Relaxed point defects in RbNbZrTi4Si10As2 (Pmm2)

Each is one defect in a periodic cell, named by the atoms that it adds and removes. Nearby atoms may have rearranged, and its site needn't be the most stable one. Unless it was free, the lattice is the bulk crystal's, which may come from another functional.

One interstitial He atom (As10HeNb5Rb5Si50Ti20Zr5), relaxed in r2SCAN with the lattice free:
96
Lattice="7.0924 -3.5456 -0.0002 3.5455 7.0898 -0.0005 -0.0009 -0.001 25.3083" pbc="T T T"
Ti 3.529 -0.001 1.977
Ti 7.075 -0.002 1.977
Ti 3.529 3.543 1.977
Ti 7.075 3.543 1.977
Ti 10.621 3.543 1.977
Si 5.303 -1.774 2.574
Si 1.756 1.771 2.575
Si 5.302 1.771 2.575
Si 8.848 1.77 2.574
Si 5.302 5.316 2.574
Si 1.756 -0.002 4.163
Si 5.303 -0.002 4.162
Si 8.848 -0.002 4.162
Si 5.303 3.544 4.162
Si 8.848 3.543 4.16
Ti 7.076 -1.775 4.734
Ti 3.53 1.771 4.735
Ti 7.075 1.771 4.734
Ti 3.528 5.316 4.733
Ti 7.077 5.316 4.733
Si 5.304 -1.776 6.725
Si 3.53 -0.003 6.723
Si 7.076 -0.002 6.726
Si 1.755 1.771 6.719
Si 5.305 1.771 6.719
Si 8.848 1.773 6.725
Si 3.529 3.546 6.723
Si 7.077 3.544 6.729
Si 10.62 3.542 6.728
Si 5.302 5.316 6.721
Nb 1.756 -0.003 8.695
Nb 5.305 -0.002 8.695
Nb 8.847 -0.001 8.695
Nb 5.304 3.546 8.694
Nb 8.849 3.543 8.708
As 3.53 1.771 9.746
As 7.078 -1.774 9.85
As 7.075 1.772 9.85
As 3.529 5.315 9.849
As 7.077 5.317 9.848
He 3.539 1.774 12.545
Rb 5.348 -0.078 12.552
Rb 1.686 -0.04 12.553
Rb 8.808 0.072 12.551
Rb 8.852 3.542 12.551
Rb 5.381 3.59 12.551
As 7.082 -1.779 15.164
As 7.066 1.772 15.164
As 3.524 5.308 15.164
As 7.078 5.321 15.164
As 3.528 1.769 15.352
Zr 1.749 -0.013 16.343
Zr 5.31 -0.009 16.342
Zr 8.838 0.003 16.342
Zr 8.847 3.542 16.32
Zr 5.307 3.552 16.343
Si 5.303 -1.779 18.525
Si 3.529 -0.007 18.526
Si 7.074 -0.003 18.528
Si 1.752 1.768 18.53
Si 5.304 1.771 18.53
Si 8.845 1.773 18.524
Si 3.526 3.546 18.526
Si 7.077 3.544 18.521
Si 10.617 3.539 18.521
Si 5.301 5.314 18.532
Ti 7.074 -1.778 20.546
Ti 3.528 1.77 20.543
Ti 7.074 1.771 20.546
Ti 3.526 5.314 20.546
Ti 7.076 5.315 20.546
Si 1.755 -0.003 21.107
Si 5.302 -0.003 21.106
Si 8.847 -0.003 21.106
Si 5.301 3.543 21.106
Si 8.847 3.542 21.108
Si 3.529 -0.002 22.702
Si 7.074 -0.003 22.703
Si 3.527 3.542 22.702
Si 7.074 3.543 22.703
Si 10.62 3.541 22.703
Ti 5.302 -1.775 23.319
Ti 1.755 1.77 23.317
Ti 5.301 1.77 23.317
Ti 8.846 1.769 23.318
Ti 5.301 5.315 23.318
Si 7.074 -1.775 25.292
Si 1.755 -0.003 25.297
Si 5.301 -0.003 25.297
Si 8.847 -0.003 25.297
Si 3.528 1.77 25.292
Si 7.074 1.77 25.292
Si 5.301 3.542 25.297
Si 8.847 3.542 25.297
Si 3.528 5.315 25.292
Si 7.074 5.315 25.292
